Relaxed point defects in ZnZrN2 (P3m1)

Each is one defect in a periodic cell, named by the atoms that it adds and removes. Nearby atoms may have rearranged, and its site needn't be the most stable one. Unless it was free, the lattice is the bulk crystal's, which may come from another functional.

One interstitial N atom (N37Zn18Zr18, charge -3), loosely relaxed in r2SCAN:
73
Lattice="9.8368 0 0 4.9184 8.5189 0 0 0 10.5485" pbc="T T T"
Zn 8.192 2.791 0.008
Zn 6.516 5.697 0.007
Zn 9.872 5.7 0.009
Zn 13.12 5.715 0.009
Zn 11.516 8.505 0.006
Zn 14.716 8.493 0.005
N 8.203 0.939 1.009
N 6.559 3.789 0.983
N 9.846 3.79 0.981
N 4.913 6.634 1.011
N 8.204 6.641 0.979
N 11.487 6.637 1.019
N 1.408 0.81 1.167
N 5.163 0.831 1.171
N 3.278 4.058 1.182
Zr 3.268 1.896 1.932
Zr 8.187 4.732 2.336
Zr 6.517 1.865 2.445
Zr 9.861 1.862 2.417
Zr 4.869 4.715 2.425
Zr 11.508 4.718 2.426
Zr 6.541 7.612 2.43
Zr 9.835 7.609 2.411
Zr 13.107 7.569 2.352
N 3.28 0.055 3.309
N 1.679 2.817 3.314
N 4.873 2.818 3.325
N 8.203 2.872 3.345
N 6.581 5.666 3.344
N 9.804 5.67 3.342
N 13.116 5.73 3.419
N 11.515 8.497 3.416
N 14.718 8.503 3.418
Zn 3.279 0.137 5.262
Zn 1.757 2.771 5.264
Zn 4.794 2.769 5.27
Zn 8.202 2.891 5.258
Zn 6.601 5.648 5.257
Zn 9.785 5.656 5.253
Zn 13.115 5.719 5.318
Zn 11.508 8.494 5.313
Zn 14.718 8.497 5.314
N 6.583 3.8 6.246
N 9.825 3.805 6.236
N 8.197 6.621 6.234
N 8.2 0.948 6.265
N 1.643 0.953 6.305
N 4.926 0.95 6.301
N 3.284 3.793 6.304
N 4.917 6.629 6.266
N 11.491 6.638 6.267
Zr 6.551 1.882 7.555
Zr 9.818 1.879 7.56
Zr 4.903 4.729 7.568
Zr 11.449 4.723 7.561
Zr 6.541 7.555 7.555
Zr 9.815 7.551 7.561
Zr 8.18 4.717 7.696
Zr 13.096 7.561 7.707
Zr 3.264 1.885 8.195
N 11.298 2.934 8.547
N 8.187 8.322 8.545
N 0.006 0.005 8.606
N 6.542 0.003 8.609
N 8.194 2.833 8.604
N 5.087 2.932 8.552
N 3.272 5.668 8.613
N 6.548 5.681 8.602
N 9.843 5.685 8.602
N 3.271 1.893 10.304
Zn 5.05 2.854 10.493
Zn 11.359 2.9 10.486
Zn 8.163 8.393 10.483

One interstitial N atom (N37Zn18Zr18, charge +2, atomic moments summing to 0.7 μB), loosely relaxed in r2SCAN:
73
Lattice="9.8368 0 0 4.9184 8.5189 0 0 0 10.5485" pbc="T T T"
Zn 4.926 2.826 0.008
Zn 8.199 2.848 0.01
Zn 3.285 5.686 0.004
Zn 6.58 5.709 0.014
Zn 9.889 5.695 0.01
Zn 11.492 8.478 0.008
N 1.13 1.277 0.347
N 1.991 0.72 0.976
N 4.973 0.936 1.04
N 8.168 0.949 1.047
N 3.293 3.762 1.021
N 6.577 3.796 1.02
N 9.849 3.809 1.039
N 8.247 6.624 1.05
N 4.96 6.655 1.028
N 11.518 6.617 1.054
Zr 6.556 1.852 2.347
Zr 4.922 4.721 2.329
Zr 8.205 4.721 2.347
Zr 11.484 4.7 2.429
Zr 13.118 7.543 2.427
Zr 3.397 1.905 2.489
Zr 9.729 1.92 2.453
Zr 6.576 7.462 2.511
Zr 9.866 7.535 2.453
N 1.653 2.776 3.324
N 0.043 0.013 3.35
N 6.588 0.001 3.379
N 8.201 2.84 3.378
N 4.958 2.85 3.378
N 6.567 5.619 3.376
N 3.306 5.658 3.361
N 9.852 5.652 3.373
N 8.226 8.508 3.376
Zn 0.043 0.002 5.305
Zn 6.581 0.018 5.308
Zn 1.67 2.815 5.284
Zn 4.971 2.847 5.325
Zn 8.206 2.845 5.325
Zn 3.341 5.66 5.292
Zn 6.587 5.656 5.324
Zn 9.842 5.665 5.303
Zn 8.224 8.514 5.321
N 1.68 0.948 6.297
N 4.958 0.956 6.292
N 8.231 0.959 6.286
N 3.316 3.789 6.274
N 6.593 3.789 6.299
N 9.868 3.784 6.276
N 4.956 6.624 6.278
N 8.228 6.624 6.287
N 11.507 6.631 6.272
Zr 3.296 1.88 7.637
Zr 9.848 1.877 7.632
Zr 11.487 4.729 7.588
Zr 13.12 7.548 7.593
Zr 6.564 7.555 7.649
Zr 9.853 7.55 7.618
Zr 6.568 1.874 7.672
Zr 4.924 4.715 7.662
Zr 8.212 4.715 7.669
N 4.937 2.832 8.637
N 8.236 2.827 8.639
N 1.676 2.862 8.564
N 3.3 5.681 8.625
N 6.583 5.679 8.639
N 9.868 5.679 8.63
N 4.927 8.501 8.597
N 8.227 8.51 8.63
N 11.503 8.506 8.629
Zn 11.485 3.289 10.416
Zn 14.357 8.331 10.445
Zn 8.604 8.318 10.478

One interstitial N atom (N37Zn18Zr18, charge -2, atomic moments summing to 0.8 μB), loosely relaxed in r2SCAN:
73
Lattice="9.8368 0 0 4.9184 8.5189 0 0 0 10.5485" pbc="T T T"
Zn 6.607 0.01 0.008
Zn 8.193 2.797 0.009
Zn 6.506 5.691 0.004
Zn 9.892 5.703 0.004
Zn 13.13 5.722 0.008
N 8.213 0.958 1.019
N 6.576 3.811 0.999
N 9.849 3.808 0.989
N 8.212 6.643 0.977
N 4.923 6.656 1.012
N 11.496 6.655 1.017
N 1.419 0.871 1.117
N 5.173 0.911 1.145
N 3.307 4.029 1.151
Zr 3.268 1.889 1.995
Zr 8.198 4.752 2.332
Zr 13.116 7.594 2.35
Zr 9.857 1.895 2.43
Zr 4.885 4.729 2.432
Zr 11.513 4.73 2.422
Zr 6.543 7.608 2.411
Zr 9.851 7.613 2.397
Zr 6.533 1.896 2.469
N 3.287 0.06 3.288
N 1.684 2.837 3.318
N 4.882 2.84 3.336
N 6.595 5.698 3.344
N 9.825 5.699 3.333
N 9.823 0.004 3.4
N 8.219 2.901 3.354
N 13.123 5.737 3.402
N 11.51 8.515 3.407
Zn 3.274 0.12 5.242
Zn 9.787 5.639 5.247
Zn 1.743 2.774 5.265
Zn 4.802 2.772 5.274
Zn 8.192 2.885 5.272
Zn 6.595 5.633 5.26
Zn 13.112 5.705 5.307
Zn 11.503 8.491 5.31
Zn 14.716 8.492 5.304
N 9.826 3.793 6.248
N 8.196 6.608 6.224
N 1.644 0.95 6.299
N 4.911 0.95 6.306
N 8.191 0.948 6.269
N 3.28 3.773 6.317
N 6.563 3.787 6.266
N 4.908 6.614 6.267
N 11.488 6.624 6.268
Zr 6.532 7.539 7.548
Zr 9.805 7.535 7.55
Zr 6.537 1.865 7.585
Zr 9.811 1.867 7.572
Zr 4.893 4.712 7.589
Zr 11.442 4.708 7.572
Zr 8.173 4.71 7.693
Zr 13.088 7.554 7.704
Zr 3.247 1.861 8.068
N 8.179 8.329 8.522
N 8.186 2.823 8.607
N 5.026 2.893 8.608
N 11.325 2.902 8.571
N 6.538 5.673 8.605
N 9.839 5.676 8.604
N 13.102 5.664 8.614
N 4.92 8.514 8.602
N 11.453 8.511 8.613
N 3.236 1.791 10.332
Zn 5.044 2.852 10.546
Zn 11.359 2.903 10.508
Zn 8.16 8.329 10.46
Zn 14.71 8.513 10.545

One interstitial Zr atom (N36Zn18Zr19, charge +4), relaxed in r2SCAN:
73
Lattice="9.8368 0 0 4.9184 8.5189 0 0 0 10.5485" pbc="T T T"
Zn 6.645 0.026 0.02
Zn 9.74 0.016 0.015
Zr 3.283 0.387 0.023
Zn 8.187 2.9 0.005
Zn 4.914 2.971 0.068
Zn 11.482 2.977 0.068
Zn 13.112 5.718 0.074
N 8.195 7.005 0.931
N 8.204 1.022 1.026
N 6.558 3.868 1.027
N 9.846 3.87 1.035
N 1.639 1.076 1.069
N 4.935 1.076 1.057
N 3.284 3.85 1.115
N 4.893 6.706 1.062
N 11.512 6.707 1.062
Zr 6.558 1.954 2.388
Zr 9.812 1.952 2.381
Zr 8.181 4.753 2.355
Zr 13.101 7.624 2.419
Zr 4.892 4.795 2.489
Zr 11.473 4.792 2.491
Zr 6.522 7.634 2.452
Zr 9.848 7.627 2.461
Zr 3.265 2.023 2.643
N 6.587 5.754 3.342
N 9.8 5.752 3.345
N 3.28 0.06 3.381
N 6.559 0.087 3.368
N 9.826 0.088 3.365
N 4.961 2.917 3.435
N 8.19 2.947 3.352
N 11.427 2.918 3.435
N 13.113 5.755 3.427
Zn 6.611 0.038 5.287
Zn 9.782 0.039 5.286
Zn 4.981 2.838 5.349
Zn 8.196 2.756 5.273
Zn 11.412 2.84 5.349
Zn 3.279 5.681 5.349
Zn 6.543 5.664 5.261
Zn 9.846 5.66 5.266
Zn 8.193 8.499 5.283
N 8.199 6.612 6.249
N 1.629 0.945 6.297
N 4.934 0.944 6.3
N 8.198 0.947 6.321
N 6.559 3.786 6.303
N 9.838 3.786 6.311
N 4.914 6.614 6.308
N 11.483 6.615 6.312
N 3.28 3.778 6.356
Zr 8.183 4.634 7.467
Zr 6.489 7.569 7.486
Zr 9.883 7.568 7.483
Zr 3.268 1.907 7.561
Zr 6.546 1.865 7.726
Zr 9.824 1.864 7.727
Zr 4.893 4.699 7.693
Zr 11.473 4.705 7.7
Zr 13.098 7.557 7.693
N 8.194 2.853 8.627
N 8.194 8.415 8.584
N 4.942 8.488 8.64
N 11.443 8.492 8.643
N 1.674 2.808 8.677
N 4.878 2.807 8.676
N 3.279 5.664 8.677
N 6.588 5.681 8.665
N 9.795 5.682 8.672
Zn 8.187 6.433 9.59
Zn 6.055 5.517 10.524
Zn 10.317 5.537 10.539

N in place of one Zn atom (N37Zn17Zr18, charge +1), loosely relaxed in r2SCAN:
72
Lattice="9.8368 0 0 4.9184 8.5189 0 0 0 10.5485" pbc="T T T"
Zn 3.281 0.03 0.029
Zn 6.562 0.026 0.023
Zn 1.672 2.823 0.03
Zn 8.188 2.829 0.026
Zn 3.306 5.666 0.021
Zn 6.544 5.675 0.022
Zn 9.846 5.68 0.042
Zn 4.919 2.836 0.062
N 4.926 0.949 1.012
N 3.287 3.793 1.012
N 6.569 3.796 1.015
N 9.847 3.791 0.984
N 8.206 6.633 0.98
N 11.493 6.636 0.978
N 1.736 1.005 1.067
N 8.11 1.004 1.061
N 4.924 6.529 1.057
Zr 9.824 1.852 2.255
Zr 6.522 7.577 2.259
Zr 13.132 7.579 2.262
Zr 3.264 1.88 2.417
Zr 6.557 1.884 2.399
Zr 4.913 4.735 2.394
Zr 8.186 4.72 2.369
Zr 11.476 4.718 2.366
Zr 9.827 7.571 2.365
N 0.006 0.004 3.287
N 8.217 2.847 3.342
N 11.455 2.848 3.346
N 6.576 5.693 3.339
N 13.103 5.697 3.341
N 8.197 8.494 3.347
N 11.484 8.499 3.344
N 4.92 2.841 3.396
N 9.843 5.68 3.354
Zn 0.003 0 5.194
Zn 3.358 0.046 5.242
Zn 6.507 0.058 5.239
Zn 1.722 2.859 5.242
Zn 8.117 2.854 5.238
Zn 3.308 5.599 5.234
Zn 6.542 5.594 5.233
Zn 4.923 2.841 5.31
Zn 9.846 5.674 5.268
N 1.634 0.941 6.299
N 4.93 0.943 6.324
N 8.23 0.939 6.293
N 3.284 3.795 6.321
N 6.572 3.796 6.321
N 9.848 3.784 6.304
N 8.213 6.627 6.305
N 11.479 6.622 6.297
N 4.928 6.66 6.289
Zr 9.833 2.036 7.43
Zr 6.683 7.49 7.421
Zr 12.984 7.493 7.431
Zr 3.264 1.88 7.678
Zr 6.548 1.882 7.683
Zr 4.908 4.723 7.681
Zr 8.177 4.709 7.734
Zr 11.481 4.703 7.733
Zr 9.827 7.581 7.734
N 4.92 2.839 8.646
N 8.243 2.805 8.62
N 11.439 2.802 8.624
N 6.558 5.73 8.615
N 9.843 5.678 8.637
N 13.121 5.728 8.615
N 8.152 8.501 8.621
N 11.526 8.498 8.618
N 4.921 8.494 8.917
N 0.005 0.003 10.059

N in place of one Zn atom (N37Zn17Zr18, charge +3), loosely relaxed in r2SCAN:
72
Lattice="9.8368 0 0 4.9184 8.5189 0 0 0 10.5485" pbc="T T T"
Zn 4.92 2.796 0.002
Zn 3.323 5.642 0.012
Zn 6.518 5.65 0.011
Zn 9.845 5.711 -0.001
N 1.176 0.799 0.594
N 8.692 0.792 0.591
N 4.933 0.937 1.029
N 3.255 3.694 1.023
N 6.603 3.694 1.026
N 9.847 3.794 1.022
N 8.188 6.62 1.01
N 11.507 6.621 1.003
N 4.927 6.428 1.122
Zr 6.517 7.452 2.344
Zr 13.139 7.451 2.345
Zr 9.828 1.847 2.447
Zr 3.349 1.908 2.42
Zr 6.472 1.91 2.415
Zr 4.916 4.719 2.389
Zr 8.208 4.686 2.367
Zr 11.446 4.686 2.367
Zr 9.829 7.563 2.39
N 1.641 2.783 3.332
N 8.196 2.784 3.332
N 4.923 8.483 3.322
N 8.143 8.508 3.288
N 11.536 8.511 3.288
N 4.912 2.747 3.408
N 3.279 5.645 3.362
N 6.561 5.646 3.366
N 9.84 5.663 3.357
Zn 3.267 0.048 5.245
Zn 6.586 0.059 5.243
Zn 0.003 0.001 5.269
Zn 1.688 2.86 5.279
Zn 4.923 2.867 5.35
Zn 8.157 2.86 5.279
Zn 3.285 5.69 5.297
Zn 6.561 5.695 5.301
Zn 9.844 5.696 5.29
N 1.62 0.961 6.325
N 4.931 0.967 6.269
N 8.24 0.962 6.325
N 3.285 3.823 6.287
N 6.569 3.825 6.284
N 9.848 3.796 6.299
N 8.173 6.678 6.31
N 11.516 6.676 6.304
N 4.927 6.708 6.356
Zr 9.826 2.009 7.544
Zr 6.62 7.573 7.627
Zr 9.827 7.604 7.626
Zr 13.028 7.562 7.616
Zr 3.269 1.92 7.658
Zr 6.542 1.921 7.662
Zr 4.908 4.761 7.667
Zr 8.173 4.761 7.68
Zr 11.477 4.76 7.684
N 3.295 0.033 8.606
N 6.546 0.032 8.606
N 4.918 2.874 8.626
N 8.216 2.87 8.607
N 11.466 2.87 8.607
N 6.556 5.728 8.64
N 9.837 5.715 8.618
N 13.121 5.723 8.639
N 9.854 0.145 9.158
N 9.853 0.534 10.406
Zn 8.238 2.947 10.52
Zn 11.457 2.948 10.52
Zn 8.173 8.405 10.504
Zn 11.534 8.405 10.504

N in place of one Zn atom (N37Zn17Zr18, charge -1), loosely relaxed in r2SCAN:
72
Lattice="9.8368 0 0 4.9184 8.5189 0 0 0 10.5485" pbc="T T T"
Zn 3.279 0.038 0.027
Zn 6.567 0.035 0.022
Zn 1.695 2.811 0.033
Zn 8.158 2.81 0.029
Zn 3.333 5.691 0.012
Zn 6.532 5.693 0.011
Zn 9.846 5.67 0.029
Zn 4.922 2.831 0.061
N 4.928 0.947 1.023
N 3.297 3.802 1.028
N 6.562 3.801 1.028
N 9.848 3.776 0.98
N 8.206 6.63 0.984
N 11.491 6.632 0.978
N 1.769 1.007 1.101
N 8.085 1.006 1.1
N 4.93 6.545 1.071
Zr 9.825 1.846 2.235
Zr 6.507 7.583 2.243
Zr 13.139 7.583 2.241
Zr 6.563 1.877 2.441
Zr 4.909 4.745 2.4
Zr 8.177 4.717 2.377
Zr 11.477 4.719 2.372
Zr 9.824 7.568 2.368
Zr 3.256 1.877 2.455
N 9.839 0.006 3.302
N 6.58 5.698 3.348
N 13.096 5.7 3.347
N 8.23 2.849 3.353
N 4.923 2.853 3.399
N 11.446 2.854 3.358
N 9.84 5.679 3.354
N 8.201 8.486 3.357
N 11.481 8.487 3.35
Zn 9.845 0.047 5.23
Zn 6.548 0.006 5.259
Zn 4.924 2.838 5.31
Zn 8.238 2.821 5.275
Zn 11.453 2.826 5.279
Zn 3.306 5.614 5.253
Zn 6.538 5.611 5.256
Zn 9.841 5.666 5.278
Zn 8.239 8.517 5.266
N 1.66 0.946 6.286
N 4.933 0.924 6.303
N 8.207 0.944 6.28
N 3.293 3.785 6.297
N 6.569 3.782 6.298
N 9.85 3.786 6.312
N 4.923 6.632 6.285
N 8.196 6.638 6.307
N 11.488 6.637 6.297
Zr 6.601 7.487 7.504
Zr 13.05 7.488 7.511
Zr 3.266 1.86 7.633
Zr 6.551 1.86 7.632
Zr 9.83 1.853 7.707
Zr 4.905 4.683 7.7
Zr 8.187 4.676 7.667
Zr 11.46 4.678 7.661
Zr 9.826 7.555 7.721
N 1.695 2.826 8.634
N 4.925 2.804 8.641
N 8.159 2.82 8.629
N 3.278 5.662 8.614
N 6.567 5.666 8.612
N 9.837 5.661 8.632
N 8.149 8.489 8.625
N 11.524 8.49 8.622
N 4.918 8.375 8.789
N 9.85 0.739 9.632

N in place of one Zn atom (N37Zn17Zr18, charge -3), loosely relaxed in r2SCAN:
72
Lattice="9.8368 0 0 4.9184 8.5189 0 0 0 10.5485" pbc="T T T"
Zn 8.15 2.755 0.008
Zn 6.464 5.665 0.005
Zn 4.934 2.844 0.064
N 0.729 0.43 0.635
N 9.85 3.771 0.93
N 8.189 6.642 0.927
N 4.94 0.944 1.005
N 1.895 1.094 1.046
N 3.289 3.807 1.009
N 6.569 3.79 1.014
N 11.46 6.617 0.953
N 7.965 0.99 1.074
N 4.847 6.399 1.077
Zr 9.869 1.814 2.147
Zr 6.503 7.637 2.133
Zr 13.172 7.606 2.146
Zr 8.157 4.708 2.336
Zr 3.266 1.88 2.407
Zr 11.481 4.722 2.404
Zr 9.832 7.578 2.404
Zr 6.582 1.873 2.457
Zr 4.913 4.761 2.46
N 0.005 0.001 3.313
N 8.223 2.859 3.33
N 6.589 5.692 3.327
N 9.823 5.672 3.324
N 4.896 2.823 3.396
N 11.471 2.872 3.358
N 13.082 5.71 3.352
N 8.22 8.495 3.356
N 11.486 8.473 3.353
Zn 6.56 5.689 5.249
Zn 9.807 5.658 5.248
Zn 4.913 8.51 5.225
Zn 4.912 2.83 5.297
Zn 8.216 2.829 5.252
Zn 11.448 2.822 5.264
Zn 13.104 5.685 5.263
Zn 8.168 8.495 5.263
Zn 11.481 8.496 5.265
N 1.643 0.949 6.275
N 4.912 0.945 6.286
N 8.176 0.956 6.264
N 3.275 3.78 6.285
N 6.558 3.785 6.285
N 9.827 3.79 6.271
N 4.915 6.601 6.26
N 8.194 6.613 6.271
N 11.454 6.611 6.262
Zr 3.246 1.866 7.638
Zr 6.523 1.861 7.636
Zr 4.881 4.702 7.634
Zr 8.156 4.7 7.637
Zr 11.438 4.705 7.605
Zr 9.803 7.541 7.602
Zr 13.108 7.556 7.643
Zr 9.798 1.826 7.666
Zr 6.489 7.557 7.661
N 14.719 8.49 8.478
N 4.9 2.825 8.636
N 8.168 2.826 8.616
N 11.468 2.83 8.601
N 6.535 5.653 8.613
N 9.821 5.666 8.593
N 13.092 5.652 8.599
N 8.188 8.507 8.598
N 11.444 8.504 8.597
Zn 6.552 0.007 10.543
Zn 11.564 3.018 10.514
Zn 3.289 5.666 10.545
Zn 9.829 5.673 10.546
Zn 8.396 8.501 10.511

N in place of one Zn atom (N37Zn17Zr18, charge +2, atomic moments summing to 0.7 μB), relaxed in r2SCAN:
72
Lattice="9.8368 0 0 4.9184 8.5189 0 0 0 10.5485" pbc="T T T"
Zn 4.921 2.797 -0.001
Zn 3.326 5.627 0.015
Zn 6.517 5.634 0.017
N 1.206 0.813 0.589
N 8.673 0.784 0.592
N 4.931 0.944 1.038
N 3.262 3.698 1.02
N 6.597 3.696 1.027
N 9.844 3.808 1.02
N 8.186 6.616 1.006
N 11.506 6.616 1.001
N 4.929 6.425 1.124
Zr 6.51 7.458 2.346
Zr 13.142 7.46 2.338
Zr 9.829 1.837 2.408
Zr 3.343 1.905 2.412
Zr 6.473 1.91 2.407
Zr 4.911 4.729 2.404
Zr 8.205 4.687 2.359
Zr 11.445 4.685 2.356
Zr 9.826 7.563 2.375
N 1.637 2.779 3.321
N 8.2 2.777 3.321
N 9.841 5.663 3.348
N 4.922 8.484 3.331
N 8.147 8.504 3.294
N 11.535 8.507 3.289
N 4.909 2.746 3.404
N 3.278 5.645 3.367
N 6.563 5.643 3.377
Zn 0.01 0.017 5.28
Zn 3.253 0.03 5.26
Zn 6.592 0.045 5.251
Zn 8.186 2.85 5.274
Zn 1.66 2.852 5.275
Zn 4.925 2.871 5.344
Zn 6.576 5.729 5.317
Zn 9.844 5.694 5.284
Zn 13.119 5.718 5.306
N 1.628 0.969 6.322
N 4.932 0.974 6.273
N 8.236 0.968 6.323
N 3.287 3.83 6.278
N 6.572 3.829 6.277
N 9.85 3.803 6.284
N 8.187 6.679 6.31
N 11.515 6.683 6.305
N 4.931 6.719 6.37
Zr 3.269 1.924 7.644
Zr 9.828 2.002 7.593
Zr 9.821 7.603 7.622
Zr 6.547 1.923 7.652
Zr 4.907 4.76 7.663
Zr 8.174 4.775 7.66
Zr 11.476 4.771 7.666
Zr 6.563 7.607 7.71
Zr 13.063 7.588 7.669
N 3.295 0.044 8.618
N 6.549 0.041 8.613
N 4.922 2.875 8.621
N 8.21 2.883 8.608
N 11.475 2.884 8.606
N 6.559 5.712 8.644
N 9.838 5.72 8.614
N 13.119 5.713 8.64
N 9.866 0.1 9.07
N 9.858 0.505 10.377
Zn 8.237 2.886 10.533
Zn 11.453 2.886 10.531
Zn 9.84 5.705 10.544
Zn 8.095 8.425 10.522
Zn 11.583 8.414 10.512

N in place of one Zn atom (N37Zn17Zr18, charge -2, atomic moments summing to 0.7 μB), loosely relaxed in r2SCAN:
72
Lattice="9.8368 0 0 4.9184 8.5189 0 0 0 10.5485" pbc="T T T"
Zn 3.276 0.018 0.024
Zn 6.573 0.014 0.018
Zn 1.673 2.726 0.007
Zn 8.193 2.732 0.004
Zn 9.849 5.635 0.012
Zn 3.335 5.668 0.009
Zn 6.524 5.67 0.012
Zn 4.927 2.822 0.067
N 4.931 0.932 1.023
N 9.851 3.745 0.968
N 3.292 3.779 1.03
N 6.573 3.778 1.03
N 8.213 6.607 0.979
N 11.489 6.609 0.975
N 1.79 0.974 1.143
N 8.073 0.974 1.139
N 4.931 6.518 1.088
Zr 9.833 1.823 2.231
Zr 6.52 7.573 2.248
Zr 13.139 7.572 2.243
Zr 4.912 4.722 2.416
Zr 8.173 4.693 2.367
Zr 11.487 4.694 2.363
Zr 9.83 7.549 2.369
Zr 3.265 1.86 2.467
Zr 6.564 1.858 2.45
N 9.843 5.654 3.334
N 4.924 8.5 3.309
N 4.926 2.834 3.41
N 8.236 2.831 3.355
N 11.449 2.834 3.359
N 6.585 5.675 3.353
N 13.097 5.675 3.352
N 8.214 8.466 3.367
N 11.474 8.467 3.362
Zn 9.838 0.048 5.241
Zn 4.922 2.849 5.318
Zn 8.23 2.834 5.279
Zn 11.453 2.838 5.281
Zn 3.279 5.669 5.268
Zn 6.56 5.668 5.27
Zn 9.84 5.684 5.268
Zn 8.22 8.508 5.28
Zn 11.461 8.511 5.276
N 4.927 0.942 6.296
N 1.657 0.959 6.286
N 8.196 0.959 6.278
N 3.293 3.804 6.286
N 6.564 3.804 6.285
N 9.85 3.804 6.295
N 8.206 6.64 6.289
N 11.473 6.637 6.288
N 4.924 6.654 6.295
Zr 3.265 1.886 7.639
Zr 6.543 1.885 7.636
Zr 8.18 4.708 7.647
Zr 11.461 4.709 7.642
Zr 6.563 7.534 7.593
Zr 13.092 7.537 7.584
Zr 9.822 1.864 7.702
Zr 4.901 4.706 7.685
Zr 9.827 7.565 7.684
N 6.578 0 8.621
N 4.921 2.834 8.647
N 1.715 2.875 8.614
N 8.13 2.867 8.609
N 3.279 5.666 8.616
N 6.56 5.668 8.617
N 9.835 5.682 8.621
N 8.175 8.516 8.625
N 4.903 8.391 8.725
N 9.864 0.878 9.58

N in place of one Zr atom (N37Zn18Zr17, charge +1), loosely relaxed in r2SCAN:
72
Lattice="9.8368 0 0 4.9184 8.5189 0 0 0 10.5485" pbc="T T T"
Zn 9.836 0.164 0.045
Zn 11.33 2.749 0.046
Zn 8.338 2.756 0.049
Zn 6.526 5.658 0.001
N 1.774 0.873 0.91
N 8.079 0.879 0.905
N 9.842 3.94 0.911
N 4.925 0.962 1.031
N 6.59 3.777 1.046
N 8.202 6.63 1.03
N 11.486 6.631 1.035
N 4.922 6.664 1.044
N 3.263 3.783 1.053
Zr 3.255 1.834 2.25
Zr 6.578 1.825 2.242
Zr 6.583 7.627 2.248
Zr 13.071 7.62 2.244
Zr 8.262 4.718 2.257
Zr 11.408 4.725 2.252
Zr 9.822 7.559 2.444
Zr 4.917 4.738 2.466
N 3.258 0.02 3.336
N 6.574 0.011 3.332
N 9.847 0.526 3.314
N 9.842 1.898 3.293
N 8.652 2.593 3.321
N 11.033 2.589 3.312
N 4.927 2.8 3.308
N 6.608 5.706 3.306
N 9.842 5.656 3.34
N 13.077 5.711 3.309
Zn 4.928 2.786 5.24
Zn 6.615 5.71 5.24
Zn 13.075 5.713 5.242
Zn 3.269 0.009 5.272
Zn 6.57 0.005 5.268
Zn 9.84 0.014 5.301
Zn 8.208 2.837 5.303
Zn 11.473 2.838 5.303
Zn 9.842 5.665 5.275
N 3.273 3.786 6.222
N 6.59 3.786 6.228
N 4.931 6.658 6.226
N 1.641 0.962 6.262
N 4.929 0.961 6.267
N 8.211 0.957 6.258
N 9.849 3.788 6.267
N 8.205 6.635 6.261
N 11.49 6.633 6.267
Zr 3.262 1.886 7.646
Zr 6.548 1.884 7.646
Zr 4.901 4.722 7.57
Zr 8.182 4.718 7.65
Zr 6.54 7.559 7.647
Zr 9.819 7.56 7.571
Zr 13.105 7.563 7.644
Zr 9.818 1.88 7.67
Zr 11.464 4.72 7.65
N 8.196 2.845 8.632
N 11.475 2.84 8.632
N 4.919 2.862 8.607
N 3.297 5.673 8.607
N 6.539 5.67 8.608
N 9.839 5.694 8.575
N 4.921 8.517 8.628
N 8.208 8.516 8.572
N 11.465 8.512 8.57
Zn 4.919 2.896 10.547
Zn 3.323 5.654 10.547
Zn 9.837 5.734 10.492
Zn 8.245 8.493 10.488
Zn 11.446 8.5 10.484

N in place of one Zr atom (N37Zn18Zr17, charge -1), loosely relaxed in r2SCAN:
72
Lattice="9.8368 0 0 4.9184 8.5189 0 0 0 10.5485" pbc="T T T"
Zn 9.837 0.163 0.05
Zn 4.922 2.833 0.025
Zn 8.347 2.757 0.092
Zn 11.33 2.754 0.092
N 1.75 0.873 0.898
N 8.103 0.874 0.904
N 4.925 0.931 0.977
N 3.277 3.773 1.008
N 6.575 3.773 1.005
N 9.842 3.918 0.959
N 4.923 6.642 0.995
N 11.472 6.644 0.953
N 8.208 6.652 0.953
Zr 6.699 7.503 2.066
Zr 12.961 7.498 2.07
Zr 3.212 1.89 2.345
Zr 6.619 1.889 2.344
Zr 8.238 4.603 2.393
Zr 11.433 4.607 2.389
Zr 9.835 7.576 2.402
Zr 4.916 4.734 2.46
N 9.837 1.322 2.896
N 4.923 2.822 3.323
N 6.564 5.745 3.31
N 9.841 5.678 3.349
N 13.122 5.752 3.313
N 8.151 8.478 3.311
N 11.526 8.478 3.312
N 1.812 2.899 3.434
N 8.033 2.888 3.435
N 9.83 0.337 3.499
Zn 4.92 2.835 5.241
Zn 6.601 5.694 5.234
Zn 13.097 5.688 5.239
Zn 8.188 8.513 5.243
Zn 11.491 8.51 5.243
Zn 8.206 2.843 5.307
Zn 11.469 2.845 5.307
Zn 9.844 5.662 5.271
Zn 4.924 8.51 5.498
N 4.927 0.965 6.246
N 1.643 0.951 6.278
N 8.209 0.951 6.281
N 3.292 3.802 6.305
N 6.56 3.806 6.304
N 9.845 3.792 6.311
N 4.93 6.64 6.27
N 8.199 6.631 6.272
N 11.494 6.628 6.275
Zr 3.264 1.894 7.629
Zr 6.534 1.892 7.627
Zr 4.902 4.708 7.604
Zr 9.819 7.557 7.579
Zr 9.818 1.901 7.707
Zr 8.18 4.709 7.655
Zr 11.456 4.714 7.66
Zr 6.554 7.553 7.694
Zr 13.084 7.553 7.686
N 3.297 0.002 8.564
N 6.536 0.002 8.566
N 1.643 2.837 8.649
N 4.915 2.842 8.616
N 8.189 2.838 8.649
N 3.283 5.677 8.62
N 6.553 5.677 8.621
N 9.834 5.702 8.596
N 4.916 8.517 8.631
Zn 3.371 0.072 10.482
Zn 6.483 0.07 10.484
Zn 3.3 5.546 10.54
Zn 6.545 5.548 10.541
Zn 9.84 5.684 10.539
